Relaxed point defects in VLuO4 (I41/a)

Each is one defect in a periodic cell, named by the atoms that it adds and removes. Nearby atoms may have rearranged, and its site needn't be the most stable one. Unless it was free, the lattice is the bulk crystal's, which may come from another functional.

One O vacancy (Lu10O39V10, charge +1, atomic moments summing to 0.9 μB), loosely relaxed in r2SCAN:
59
Lattice="7.4544 2.4848 -5.4959 -2.4848 7.4544 -5.4959 7.4544 2.4848 5.4959" pbc="T T T"
O 5.785 9.962 -8.666
O 8.301 9.793 -7.795
O 6.688 7.475 -7.728
Lu 4.927 8.663 -6.902
V 7.454 6.225 -6.805
O 3.786 6.944 -5.993
O 6.346 10.358 -5.989
O 6.192 5.436 -5.927
O 8.75 6.953 -5.906
O 6.217 2.977 -4.984
O 3.74 4.494 -5.033
O 8.773 4.455 -5.022
O 1.281 7.866 -5.029
O 6.229 7.917 -5.014
O 3.738 9.443 -4.969
O 8.816 9.377 -4.921
V 7.12 9.358 -4.756
Lu 10.017 6.159 -4.179
V 2.487 3.689 -4.135
V 7.489 3.744 -4.101
Lu 0.018 6.173 -4.103
Lu 5.012 6.201 -4.118
V 2.506 8.621 -4.083
Lu 9.94 11.213 -4.14
O 6.627 10.1 -3.306
O 3.252 2.465 -3.189
O 1.751 4.955 -3.22
O 6.748 5.048 -3.225
O 3.32 7.386 -3.21
O 11.646 10.009 -3.234
O 10.511 7.498 -2.389
O 5.737 2.453 -2.28
O 4.264 4.977 -2.26
O 9.127 5.208 -2.298
O 5.854 7.433 -2.286
O 9.143 9.977 -2.254
O 0.716 2.471 -2.232
V 10.129 3.861 -1.7
Lu 2.469 1.229 -1.377
V 4.971 3.692 -1.363
Lu 2.522 6.17 -1.379
V 5 8.672 -1.403
V 9.889 8.72 -1.353
Lu 7.405 6.122 -1.266
Lu 12.402 6.197 -1.298
O 3.717 2.912 -0.451
O 11.273 4.478 -0.461
O 3.763 7.899 -0.482
O 8.594 7.897 -0.525
O 6.239 9.431 -0.475
O 6.255 4.416 -0.447
O 3.731 5.42 0.44
O 8.636 5.397 0.527
O 6.248 6.897 0.559
V 4.916 6.213 1.409
Lu 7.307 3.827 1.47
O 5.594 4.912 2.346
O 4.077 2.347 2.392
O 6.664 2.504 3.241

One Lu vacancy (Lu9O40V10, charge -3), relaxed in r2SCAN:
59
Lattice="7.4544 2.4848 -5.4959 -2.4848 7.4544 -5.4959 7.4544 2.4848 5.4959" pbc="T T T"
O 5.736 9.924 -8.722
O 8.276 9.935 -7.819
O 6.71 7.566 -7.728
V 7.441 6.249 -6.846
Lu 4.957 8.74 -6.841
O 3.799 6.902 -5.997
O 6.195 5.443 -5.931
O 8.7 7.04 -5.928
O 3.577 9.366 -5.172
O 6.193 2.956 -5.025
O 3.803 4.456 -5.011
O 8.711 4.5 -5.025
O 6.107 7.941 -5.007
O 1.165 7.968 -5.014
O 8.741 9.473 -4.99
V 2.501 3.713 -4.116
V 7.452 3.727 -4.127
Lu 0.004 6.217 -4.119
Lu 4.96 6.209 -4.118
Lu 9.933 6.22 -4.134
V 2.464 8.712 -4.118
V 7.436 8.679 -4.134
Lu 9.94 11.177 -4.133
O 1.708 5.019 -3.261
O 3.256 7.406 -3.262
O 3.235 2.38 -3.245
O 6.685 4.986 -3.225
O 8.18 7.378 -3.241
O 11.694 10.018 -3.24
O 6.786 9.791 -3.078
O 5.733 2.474 -2.319
O 4.141 4.976 -2.323
O 9.17 4.984 -2.32
O 10.622 7.382 -2.25
O 9.249 10.016 -2.252
O 0.797 2.566 -2.202
O 5.706 7.345 -2.233
Lu 2.44 1.236 -1.408
V 4.931 3.719 -1.403
V 9.973 3.74 -1.403
Lu 2.481 6.213 -1.377
Lu 12.462 6.221 -1.408
V 9.936 8.699 -1.376
Lu 7.462 6.171 -1.345
V 4.978 8.661 -1.349
O 8.773 2.925 -0.557
O 6.127 4.536 -0.553
O 3.614 2.987 -0.521
O 11.291 4.47 -0.522
O 8.617 8.01 -0.504
O 3.72 7.869 -0.43
O 6.221 9.47 -0.434
O 8.847 5.546 0.321
O 3.674 5.437 0.506
O 6.314 6.968 0.491
V 4.98 6.232 1.36
O 4.215 2.59 2.25
O 5.629 5.119 2.416
O 6.647 2.404 3.298

One V vacancy (Lu10O40V9, charge -4, atomic moments summing to 0.9 μB), loosely relaxed in r2SCAN:
59
Lattice="7.4544 2.4848 -5.4959 -2.4848 7.4544 -5.4959 7.4544 2.4848 5.4959" pbc="T T T"
O 6.095 9.886 -8.423
O 8.204 9.863 -7.813
O 6.791 7.299 -7.58
Lu 5.082 8.585 -6.843
V 7.59 5.979 -6.614
O 6.132 5.381 -5.886
O 3.767 6.932 -5.948
O 8.7 7.203 -5.885
O 1.208 7.976 -5.057
O 3.757 4.433 -5.036
O 3.811 9.426 -5.041
O 8.734 9.529 -4.952
O 6.136 7.943 -4.919
Lu 9.855 6.184 -4.221
V 2.498 8.726 -4.173
Lu 10.065 11.21 -4.197
V 2.473 3.711 -4.134
Lu 0.009 6.188 -4.147
V 7.46 8.732 -4.108
Lu 4.974 6.174 -3.981
O 3.294 2.408 -3.322
O 1.699 5.012 -3.302
O 3.173 7.442 -3.252
O 8.165 7.441 -3.194
O 11.739 9.941 -3.194
O 6.732 10.009 -3.209
O 6.337 4.994 -2.857
O 5.917 2.396 -2.352
O 0.791 2.488 -2.399
O 3.997 5.015 -2.294
O 9.067 5.066 -2.338
O 10.672 7.413 -2.267
O 9.24 9.974 -2.267
O 5.611 7.6 -2.101
V 5.226 3.851 -1.636
V 9.756 3.713 -1.533
Lu 2.528 1.35 -1.379
Lu 12.439 6.142 -1.354
Lu 2.457 6.21 -1.366
Lu 7.311 6.255 -1.4
V 9.947 8.69 -1.37
V 4.832 8.922 -1.135
O 3.925 3.028 -0.703
O 11.072 4.43 -0.662
O 8.65 7.954 -0.491
O 8.665 2.965 -0.41
O 6.223 4.507 -0.367
O 3.694 7.719 -0.421
O 6.302 9.529 -0.428
O 1.284 2.359 0.069
O 13.656 5.103 0.089
O 8.671 5.463 0.432
O 3.681 5.399 0.55
O 6.279 6.952 0.544
Lu 7.464 3.729 1.373
V 4.976 6.156 1.388
O 4.178 2.539 2.19
O 5.711 4.893 2.296
O 6.676 2.501 3.106

One interstitial Lu atom (Lu11O40V10, charge +2, atomic moments summing to 0.9 μB), loosely relaxed in r2SCAN:
61
Lattice="7.4544 2.4848 -5.4959 -2.4848 7.4544 -5.4959 7.4544 2.4848 5.4959" pbc="T T T"
O 5.754 9.849 -8.651
O 6.635 7.69 -7.919
O 8.2 9.966 -7.757
Lu 4.981 8.687 -6.839
O 6.074 5.597 -6.172
O 8.772 6.863 -6.245
O 3.653 7.019 -5.933
O 6.202 2.958 -5.015
O 3.74 4.476 -5.01
O 1.198 8.025 -5.002
O 3.797 9.411 -4.999
O 8.718 9.498 -5.016
O 8.685 4.463 -4.896
O 6.27 8.038 -4.875
Lu 7.471 6.252 -4.797
Lu 0.034 6.277 -4.172
V 2.474 3.671 -4.137
V 2.5 8.711 -4.117
Lu 9.939 11.206 -4.122
V 7.428 3.577 -4.011
Lu 4.65 6.218 -4.044
Lu 10.275 6.218 -4.027
V 7.527 8.898 -3.964
O 1.648 4.927 -3.266
O 3.3 2.486 -3.188
O 6.63 4.99 -3.244
O 3.141 7.418 -3.165
O 8.322 7.453 -3.228
O 11.621 9.996 -3.195
O 6.685 10.1 -3.161
O 5.796 2.504 -2.312
O 9.198 5.028 -2.296
O 5.746 7.444 -2.298
O 10.799 7.444 -2.253
O 9.098 9.93 -2.348
O 4.151 5.025 -2.249
V -0.084 3.704 -1.96
V 4.983 3.751 -1.407
V 9.935 3.764 -1.35
V 9.938 8.706 -1.422
Lu 2.484 1.316 -1.346
Lu 2.415 6.189 -1.346
Lu 7.462 6.223 -1.327
Lu 12.486 6.232 -1.327
V 4.988 8.688 -1.342
O 8.658 2.975 -0.476
O 6.228 4.501 -0.492
O 3.707 7.931 -0.451
O 8.69 7.961 -0.51
O 6.245 9.513 -0.455
O 3.795 2.975 -0.427
O 11.208 4.518 -0.445
O 8.67 5.426 0.43
O 6.236 7.05 0.418
O 3.742 5.485 0.506
Lu 7.442 3.709 1.333
V 4.988 6.324 1.362
O 4.348 2.558 2.333
O 5.884 5.12 2.286
O 8.287 4.781 3.089
O 6.725 2.487 3.242

One interstitial V atom (Lu10O40V11, charge +5), loosely relaxed in r2SCAN:
61
Lattice="7.4544 2.4848 -5.4959 -2.4848 7.4544 -5.4959 7.4544 2.4848 5.4959" pbc="T T T"
O 5.732 9.971 -8.653
O 6.683 7.624 -7.833
O 8.222 9.915 -7.761
Lu 4.922 8.748 -6.852
O 8.617 6.974 -6.075
O 6.179 5.502 -6.037
O 3.688 7.012 -5.967
O -1.3 7.278 -5.738
O 6.143 2.891 -4.971
O 3.745 4.432 -5.002
O 8.666 4.76 -5.012
O 1.24 8.025 -5.011
O 3.835 9.413 -4.99
O 8.615 9.393 -4.965
V 7.592 6.355 -4.935
O 6.361 7.761 -4.818
V 7.478 3.602 -4.19
V 2.443 3.713 -4.094
Lu 4.727 6.165 -4.096
Lu 0.091 6.297 -4.138
V 2.562 8.672 -4.101
Lu 10.315 6.135 -3.98
Lu 9.822 11.207 -4.042
V 7.508 8.876 -3.821
O 6.726 5.101 -3.491
O 8.331 7.144 -3.453
O 1.776 5.06 -3.259
O 11.572 10.003 -3.195
O 6.66 10.201 -3.231
O 3.248 2.513 -3.13
O 3.292 7.459 -3.113
O 0.755 2.558 -2.404
O 8.932 9.725 -2.418
O 5.727 2.475 -2.28
O 9.259 4.954 -2.258
O 4.262 5.077 -2.243
O 10.749 7.384 -2.195
O 6.053 7.776 -2.227
V -0.646 3.466 -2.143
V 4.976 3.756 -1.386
Lu 2.458 6.206 -1.393
Lu 7.524 6.173 -1.377
V 9.938 8.66 -1.387
Lu 2.48 1.386 -1.327
V 9.925 3.67 -1.326
Lu 12.348 6.065 -1.232
V 5.074 8.784 -1.236
O 6.265 4.506 -0.523
O 8.686 7.928 -0.49
O 8.65 2.892 -0.446
O 3.75 3.005 -0.429
O 11.219 4.382 -0.396
O 3.863 7.784 -0.32
O 6.28 7.1 0.395
O 3.629 5.435 0.464
O 8.668 5.439 0.452
V 4.766 6.583 1.043
Lu 7.417 3.738 1.277
O 5.737 5.188 2.207
O 4.428 2.501 2.374
O 6.773 2.532 3.362

One interstitial V atom (Lu10O40V11, charge +4, atomic moments summing to 0.9 μB), loosely relaxed in r2SCAN:
61
Lattice="7.4544 2.4848 -5.4959 -2.4848 7.4544 -5.4959 7.4544 2.4848 5.4959" pbc="T T T"
O 5.745 9.945 -8.682
O 6.705 7.611 -7.825
O 8.203 9.92 -7.743
Lu 4.951 8.746 -6.841
O 6.164 5.491 -6.067
O 8.696 6.926 -6.051
O 3.701 7.02 -5.955
O 6.185 2.933 -4.988
O 3.757 4.458 -4.988
O 8.661 4.652 -4.986
V 7.569 6.365 -4.956
O 1.229 8.016 -5.007
O 3.827 9.421 -4.985
O 8.672 9.438 -4.977
O 6.323 7.821 -4.88
V 2.46 3.721 -4.093
V 7.454 3.664 -4.113
Lu 4.726 6.23 -4.053
Lu 0.082 6.294 -4.142
V 2.532 8.701 -4.104
Lu 10.241 6.155 -3.999
Lu 9.867 11.233 -4.048
V 7.522 8.833 -3.913
O 6.705 5.168 -3.451
O 8.308 7.238 -3.383
O 1.769 5.059 -3.258
O 11.613 10.016 -3.189
O 6.657 10.101 -3.183
O 3.255 2.504 -3.141
O 3.223 7.473 -3.109
O 0.769 2.525 -2.403
O 9.029 9.82 -2.387
O 5.767 2.518 -2.293
O 9.225 4.956 -2.257
O 5.854 7.587 -2.263
O 4.235 5.062 -2.232
O 10.751 7.405 -2.209
V -0.627 3.45 -2.14
V 4.977 3.761 -1.369
Lu 2.44 6.192 -1.373
Lu 7.507 6.2 -1.379
V 9.945 8.687 -1.387
Lu 2.479 1.349 -1.338
V 9.932 3.694 -1.321
V 5.044 8.75 -1.288
Lu 12.354 6.101 -1.247
O 6.268 4.509 -0.507
O 8.676 7.948 -0.505
O 8.667 2.906 -0.429
O 3.766 2.979 -0.418
O 11.228 4.417 -0.404
O 6.235 9.613 -0.37
O 3.861 7.793 -0.292
O 6.3 7.062 0.418
O 3.647 5.429 0.466
O 8.681 5.448 0.453
V 4.785 6.569 1.061
Lu 7.451 3.716 1.298
O 5.748 5.169 2.215
O 4.367 2.518 2.364
O 6.732 2.525 3.334

O in place of one Lu atom (Lu9O41V10, charge +1), loosely relaxed in r2SCAN:
60
Lattice="7.4544 2.4848 -5.4959 -2.4848 7.4544 -5.4959 7.4544 2.4848 5.4959" pbc="T T T"
O 5.717 9.931 -8.634
O 6.686 7.547 -7.744
O 8.197 9.88 -7.738
Lu 4.908 8.678 -6.882
V 7.447 6.263 -6.839
O 3.779 6.89 -5.996
O 6.192 5.505 -5.893
O 8.693 7.041 -5.901
O 3.597 9.362 -5.115
O 6.233 2.94 -5.025
O 3.814 4.473 -4.955
O 8.725 4.47 -4.968
O 1.193 7.867 -5.032
O 6.119 8.041 -5.026
O 8.677 9.524 -5
V 7.449 3.728 -4.075
V 2.546 3.767 -4.084
Lu -0.05 6.182 -4.121
Lu 4.985 6.245 -4.109
Lu 9.879 6.256 -4.134
V 2.472 8.629 -4.147
V 7.423 8.713 -4.088
Lu 9.966 11.153 -4.107
O 3.169 2.407 -3.272
O 3.198 7.345 -3.267
O 1.682 4.932 -3.193
O 6.646 4.988 -3.21
O 8.168 7.422 -3.194
O 11.681 9.99 -3.231
O 6.727 9.892 -3.106
O 5.666 2.427 -2.292
O 4.113 4.934 -2.323
O 9.08 5.061 -2.277
O 5.66 7.406 -2.283
O 0.724 2.514 -2.167
O 10.681 7.371 -2.242
O 9.189 9.896 -2.227
V 10.368 4.04 -1.78
Lu 2.419 1.231 -1.351
V 4.904 3.695 -1.372
Lu 7.331 6.223 -1.399
Lu 12.589 6.307 -1.378
Lu 2.485 6.183 -1.336
V 9.92 8.625 -1.326
V 4.925 8.698 -1.35
O 6.106 4.516 -0.534
O 11.292 4.595 -0.482
O 6.234 9.433 -0.459
O 3.621 2.955 -0.447
O 8.89 3.199 -0.439
O 8.73 7.746 -0.36
O 3.682 7.882 -0.436
O 8.653 5.289 0.383
O 3.641 5.445 0.499
O 6.295 6.936 0.485
O 8.363 3.929 0.56
V 4.959 6.21 1.358
O 4.025 2.381 2.412
O 5.638 5.05 2.354
O 6.595 2.4 3.25

O in place of one Lu atom (Lu9O41V10, charge -1), loosely relaxed in r2SCAN:
60
Lattice="7.4544 2.4848 -5.4959 -2.4848 7.4544 -5.4959 7.4544 2.4848 5.4959" pbc="T T T"
O 5.723 9.929 -8.753
O 6.676 7.578 -7.767
O 8.289 9.948 -7.843
Lu 4.927 8.769 -6.884
V 7.403 6.296 -6.837
O 6.143 5.491 -5.955
O 3.736 6.927 -6.033
O 8.571 7.159 -5.823
O 3.553 9.377 -5.221
O 6.22 2.971 -5.102
O 3.773 4.452 -5.026
O 8.719 4.547 -5.022
O 1.168 7.996 -5.023
O 6.088 7.973 -4.976
O 8.723 9.525 -5.039
V 7.52 8.575 -4.254
V 7.459 3.741 -4.16
V 2.47 3.719 -4.112
Lu 0.028 6.248 -4.118
Lu 4.919 6.168 -4.14
Lu 9.99 6.201 -4.123
V 2.487 8.706 -4.135
Lu 9.908 11.237 -4.13
O 3.282 7.402 -3.288
O 3.216 2.405 -3.235
O 1.708 5.032 -3.242
O 6.685 4.978 -3.239
O 8.205 7.391 -3.248
O 11.625 10.026 -3.249
O 6.681 9.868 -3.125
O 5.707 2.494 -2.33
O 4.155 5.002 -2.323
O 9.206 4.994 -2.327
O 10.634 7.394 -2.264
O 4.45 9.735 -2.304
O 9.101 9.96 -2.333
O 5.789 7.308 -2.244
O 0.827 2.645 -2.147
Lu 2.485 1.317 -1.364
V 9.985 3.735 -1.409
V 4.941 3.751 -1.399
Lu 2.463 6.212 -1.423
Lu 12.425 6.258 -1.398
V 9.895 8.706 -1.411
Lu 7.514 6.087 -1.34
V 5.179 8.431 -1.137
O 8.764 2.932 -0.584
O 3.607 3.056 -0.509
O 11.274 4.497 -0.511
O 6.121 4.571 -0.528
O 3.651 7.961 -0.521
O 8.621 7.975 -0.51
O 6.324 9.528 -0.441
O 6.116 7.146 0.338
O 8.776 5.531 0.38
O 3.637 5.5 0.497
V 4.933 6.253 1.364
O 7.775 2.744 2.089
O 4.305 2.595 2.278
O 5.651 5.141 2.37

O in place of one Lu atom (Lu9O41V10, charge -3), loosely relaxed in r2SCAN:
60
Lattice="7.4544 2.4848 -5.4959 -2.4848 7.4544 -5.4959 7.4544 2.4848 5.4959" pbc="T T T"
O 5.737 9.937 -8.733
O 8.283 9.945 -7.831
O 6.775 7.635 -7.683
Lu 4.966 8.72 -6.862
V 7.43 6.23 -6.847
O 6.28 10.371 -6.061
O 3.836 6.87 -6.014
O 8.72 7.008 -5.937
O 6.298 5.404 -5.793
O 3.589 9.354 -5.181
O 6.191 2.906 -5.022
O 3.793 4.44 -5.02
O 8.769 4.472 -5.008
O 6.097 7.944 -4.998
O 1.184 7.964 -5.019
O 8.743 9.443 -5.006
V 7.459 3.729 -4.159
V 2.494 3.696 -4.11
Lu 0.014 6.241 -4.119
Lu 4.969 6.198 -4.115
Lu 9.95 6.203 -4.143
V 2.48 8.712 -4.118
V 7.438 8.664 -4.139
Lu 9.965 11.122 -4.131
O 1.71 5.026 -3.284
O 3.263 7.398 -3.272
O 8.194 7.36 -3.254
O 11.749 9.977 -3.252
O 3.257 2.37 -3.247
O 6.701 4.958 -3.221
O 6.813 9.786 -3.079
O 13.181 7.86 -2.595
O 4.124 4.958 -2.358
O 5.736 2.425 -2.339
O 9.19 4.997 -2.307
O 10.663 7.366 -2.288
O 9.278 9.992 -2.257
O 0.843 2.571 -2.194
O 5.717 7.34 -2.246
V 4.933 3.695 -1.464
Lu 2.465 1.228 -1.41
V 9.965 3.728 -1.403
Lu 2.462 6.193 -1.397
Lu 7.487 6.177 -1.377
V 9.971 8.673 -1.393
Lu 12.451 6.146 -1.324
V 4.986 8.649 -1.348
O 6.145 4.54 -0.673
O 3.644 2.993 -0.522
O 11.27 4.436 -0.488
O 3.707 7.855 -0.458
O 8.644 8 -0.52
O 6.231 9.474 -0.444
O 8.825 5.542 0.335
O 6.276 7.023 0.441
O 3.679 5.46 0.487
V 5.03 6.181 1.297
O 6.011 4.668 1.645
O 4.231 2.577 2.274
O 6.66 2.394 3.303

O in place of one Lu atom (Lu9O41V10, charge -5), relaxed in r2SCAN:
60
Lattice="7.4544 2.4848 -5.4959 -2.4848 7.4544 -5.4959 7.4544 2.4848 5.4959" pbc="T T T"
O 5.756 9.932 -8.718
O 8.339 9.95 -7.854
O 6.705 7.619 -7.71
V 7.419 6.285 -6.824
Lu 4.961 8.77 -6.809
O 6.365 10.35 -6.102
O 3.804 6.904 -6.004
O 6.192 5.424 -5.918
O 8.683 7.092 -5.9
O 3.497 9.348 -5.204
O 6.207 2.938 -5.025
O 3.837 4.455 -5.018
O 8.702 4.515 -5.025
O 6.088 7.921 -4.996
O 1.131 7.963 -5.021
O 8.766 9.492 -4.969
V 2.521 3.722 -4.105
V 7.454 3.725 -4.123
Lu 0.008 6.224 -4.117
Lu 4.959 6.199 -4.116
Lu 9.922 6.223 -4.134
V 2.441 8.695 -4.1
V 7.449 8.664 -4.141
Lu 9.955 11.171 -4.134
O 3.258 2.359 -3.253
O 1.686 5.034 -3.278
O 3.281 7.383 -3.278
O 6.666 4.974 -3.22
O 8.185 7.351 -3.229
O 11.695 10.043 -3.228
O 6.79 9.726 -3.044
O 4.086 4.959 -2.351
O 5.754 2.463 -2.329
O 9.15 4.993 -2.334
O 0.832 2.629 -2.152
O 5.714 7.288 -2.216
O 10.631 7.38 -2.246
O 9.244 10.014 -2.247
Lu 2.419 1.232 -1.429
V 4.892 3.695 -1.428
V 10.018 3.764 -1.434
Lu 2.482 6.213 -1.372
Lu 12.489 6.221 -1.429
V 9.937 8.697 -1.374
Lu 7.463 6.14 -1.323
V 5.003 8.622 -1.327
O 6.062 4.556 -0.593
O 3.559 2.982 -0.538
O 11.351 4.472 -0.538
O 8.616 8.001 -0.509
O 3.74 7.815 -0.402
O 6.228 9.486 -0.422
O 8.922 5.552 0.286
O 3.661 5.415 0.525
O 6.335 6.983 0.498
O 7.48 3.699 1.345
V 4.973 6.247 1.354
O 4.193 2.609 2.245
O 5.631 5.181 2.45
O 6.617 2.336 3.344

O in place of one Lu atom (Lu9O41V10, charge -2, atomic moments summing to 0.9 μB), loosely relaxed in r2SCAN:
60
Lattice="7.4544 2.4848 -5.4959 -2.4848 7.4544 -5.4959 7.4544 2.4848 5.4959" pbc="T T T"
O 5.759 9.931 -8.711
O 8.271 9.919 -7.798
O 6.714 7.539 -7.712
V 7.447 6.235 -6.803
Lu 4.979 8.748 -6.826
O 3.823 6.906 -6.008
O 6.207 5.397 -5.893
O 8.736 7.005 -5.927
O 3.634 9.381 -5.134
O 6.21 2.885 -5.018
O 3.788 4.439 -5.005
O 8.737 4.476 -5.032
O 6.147 7.922 -5.009
O 1.2 7.985 -4.997
O 8.747 9.454 -5
V 2.482 3.705 -4.105
V 7.465 3.708 -4.145
Lu 4.967 6.203 -4.122
Lu 9.95 6.173 -4.124
Lu 0.047 6.253 -4.103
V 2.503 8.728 -4.101
V 7.452 8.672 -4.119
Lu 9.916 11.165 -4.11
O 1.695 5.012 -3.251
O 6.714 4.976 -3.263
O 11.702 10.041 -3.256
O 3.229 2.386 -3.224
O 3.267 7.407 -3.236
O 8.231 7.379 -3.23
O 6.779 9.797 -3.085
O 13.034 7.821 -2.862
O 4.134 4.974 -2.358
O 5.737 2.424 -2.34
O 9.21 4.97 -2.302
O 5.754 7.343 -2.252
O 10.686 7.368 -2.255
O 9.253 9.99 -2.251
O 0.752 2.551 -2.207
V 4.935 3.7 -1.475
Lu 2.461 1.249 -1.407
V 9.974 3.711 -1.375
Lu 2.47 6.186 -1.397
Lu 7.522 6.169 -1.396
V 9.967 8.684 -1.383
Lu 12.433 6.14 -1.289
V 5.045 8.636 -1.337
O 6.19 4.518 -0.732
O 8.769 2.932 -0.518
O 3.663 2.987 -0.511
O 11.31 4.423 -0.485
O 8.671 7.995 -0.487
O 6.272 9.465 -0.445
O 3.884 7.72 -0.316
O 8.824 5.518 0.347
O 6.353 7.005 0.445
O 3.635 5.412 0.478
V 4.886 6.407 1.125
O 5.908 4.695 1.517
O 4.266 2.61 2.279
O 6.64 2.341 3.351

O in place of one Lu atom (Lu9O41V10, charge -4, atomic moments summing to 0.8 μB), loosely relaxed in r2SCAN:
60
Lattice="7.4544 2.4848 -5.4959 -2.4848 7.4544 -5.4959 7.4544 2.4848 5.4959" pbc="T T T"
O 5.75 9.916 -8.721
O 8.314 9.939 -7.839
O 6.711 7.586 -7.713
V 7.434 6.269 -6.817
Lu 4.954 8.745 -6.841
O 6.328 10.352 -6.09
O 3.813 6.888 -6.005
O 6.197 5.437 -5.916
O 8.689 7.076 -5.903
O 3.488 9.317 -5.229
O 6.191 2.947 -5.025
O 3.823 4.459 -5.005
O 8.716 4.507 -5.019
O 6.09 7.94 -4.996
O 1.128 7.953 -5.007
O 8.758 9.488 -4.981
V 2.516 3.722 -4.114
V 7.451 3.726 -4.121
Lu -0.006 6.208 -4.114
Lu 4.967 6.208 -4.112
Lu 9.931 6.216 -4.137
V 2.437 8.691 -4.112
V 7.448 8.67 -4.137
Lu 9.948 11.181 -4.134
O 3.234 2.369 -3.254
O 1.701 5.023 -3.265
O 3.268 7.394 -3.267
O 6.676 4.993 -3.223
O 8.19 7.359 -3.242
O 11.695 10.032 -3.243
O 6.81 9.748 -3.036
O 5.74 2.476 -2.332
O 4.118 4.975 -2.332
O 9.169 4.983 -2.328
O 5.708 7.328 -2.22
O 10.623 7.371 -2.246
O 9.259 10.027 -2.243
O 0.831 2.608 -2.147
Lu 2.439 1.23 -1.401
V 4.92 3.713 -1.415
V 9.998 3.744 -1.426
Lu 2.487 6.21 -1.37
Lu 7.467 6.166 -1.353
Lu 12.466 6.226 -1.404
V 9.937 8.697 -1.376
V 4.984 8.65 -1.339
O 6.113 4.549 -0.578
O 3.585 2.988 -0.538
O 11.318 4.47 -0.536
O 8.607 8.014 -0.511
O 3.732 7.848 -0.419
O 6.212 9.47 -0.423
O 8.906 5.572 0.277
O 3.675 5.425 0.512
O 6.333 6.961 0.499
O 7.488 3.672 1.348
V 4.98 6.235 1.362
O 4.213 2.598 2.242
O 5.624 5.151 2.452
O 6.625 2.381 3.321

O in place of one Lu atom (Lu9O41V10, charge +2, atomic moments summing to 0.8 μB), loosely relaxed in r2SCAN:
60
Lattice="7.4544 2.4848 -5.4959 -2.4848 7.4544 -5.4959 7.4544 2.4848 5.4959" pbc="T T T"
O 5.723 9.906 -8.68
O 6.666 7.513 -7.755
O 8.26 9.942 -7.783
V 7.41 6.259 -6.804
Lu 5.053 8.784 -6.806
O 6.081 5.461 -5.985
O 8.681 7.032 -5.882
O 3.744 7.053 -5.942
O 3.529 9.384 -5.188
O 6.195 2.921 -4.988
O 3.805 4.508 -4.968
O 8.65 4.491 -5.015
O 1.147 7.952 -4.971
O 6.16 7.955 -4.998
O 8.788 9.488 -4.996
V 7.436 3.714 -4.076
V 2.505 3.777 -4.101
Lu 0.015 6.224 -4.056
Lu 5.006 6.22 -4.095
Lu 9.913 6.19 -4.105
V 2.435 8.63 -4.067
V 7.5 8.678 -4.143
Lu 9.828 11.25 -4.09
O 3.145 2.426 -3.229
O 1.738 5.023 -3.188
O 3.269 7.384 -3.195
O 8.263 7.417 -3.204
O 11.613 9.992 -3.2
O 6.684 4.964 -3.143
O 6.817 9.805 -3.089
O 9.23 5.003 -2.309
O 10.817 7.463 -2.256
O 5.658 2.479 -2.246
O 0.676 2.567 -2.211
O 4.248 4.926 -2.182
O 5.748 7.353 -2.245
O 9.173 9.968 -2.217
Lu 2.321 1.253 -1.402
V 9.984 3.755 -1.363
Lu 2.428 6.174 -1.357
Lu 7.531 6.224 -1.438
V 5.073 8.672 -1.37
V 10.007 8.692 -1.375
V 4.878 3.634 -1.267
Lu 12.488 6.161 -1.333
O 3.539 2.92 -0.527
O 8.77 3.017 -0.464
O 11.301 4.501 -0.478
O 8.715 7.921 -0.454
O 6.29 9.432 -0.437
O 6.305 4.521 -0.345
O 3.845 7.768 -0.294
O 8.795 5.621 0.307
O 3.72 5.329 0.441
O 6.3 6.985 0.474
V 4.691 6.659 0.941
O 6.585 4.174 1.044
O 5.82 4.81 1.864
O 4.287 2.58 2.243
O 6.701 2.377 3.31

O in place of one V atom (Lu10O41V9, charge +1), loosely relaxed in r2SCAN:
60
Lattice="7.4544 2.4848 -5.4959 -2.4848 7.4544 -5.4959 7.4544 2.4848 5.4959" pbc="T T T"
O 6.517 9.935 -8.302
O 7.923 9.916 -7.794
O 6.799 7.364 -7.728
V 7.49 6.095 -6.763
Lu 5.052 8.636 -6.834
O 6.026 5.46 -6.048
O 3.696 6.982 -5.97
O 8.823 7.018 -6.017
O 8.507 4.814 -5.265
O 3.743 4.423 -5.067
O 1.139 7.917 -5.04
O 6.19 7.897 -5.029
O 3.762 9.422 -4.997
O 8.729 9.468 -5.021
O 6.332 3.148 -4.883
O 7.211 3.864 -4.153
Lu 0.056 6.067 -4.226
Lu 4.857 6.228 -4.19
Lu 9.893 6.237 -4.162
V 2.417 8.711 -4.166
V 2.498 3.69 -4.124
V 7.442 8.715 -4.137
Lu 9.971 11.166 -4.062
O 6.591 4.875 -3.468
O 1.798 5.018 -3.281
O 3.283 2.442 -3.207
O 8.165 7.428 -3.242
O 3.091 7.451 -3.186
O 6.663 9.929 -3.18
O 11.774 10.037 -3.229
O 0.75 2.481 -2.364
O 5.843 2.414 -2.28
O 4.253 4.98 -2.292
O 5.639 7.386 -2.292
O 10.694 7.482 -2.342
O 9.175 9.981 -2.303
O 9.106 5.118 -2.247
Lu 2.421 1.252 -1.351
V 5.004 3.672 -1.416
Lu 7.387 6.245 -1.416
Lu 12.376 6.24 -1.437
V 4.967 8.719 -1.382
V 9.912 8.706 -1.413
V 9.772 3.878 -1.281
Lu 2.536 6.195 -1.35
O 8.645 7.897 -0.55
O 3.747 2.94 -0.475
O 11.232 4.437 -0.544
O 6.266 4.458 -0.541
O 3.694 8.032 -0.437
O 6.219 9.442 -0.438
O 8.654 2.967 -0.345
O 8.733 5.398 0.401
O 6.267 6.902 0.448
O 3.703 5.498 0.457
Lu 7.42 3.715 1.388
V 4.977 6.207 1.373
O 4.144 2.505 2.248
O 5.683 4.891 2.217
O 6.671 2.555 3.267
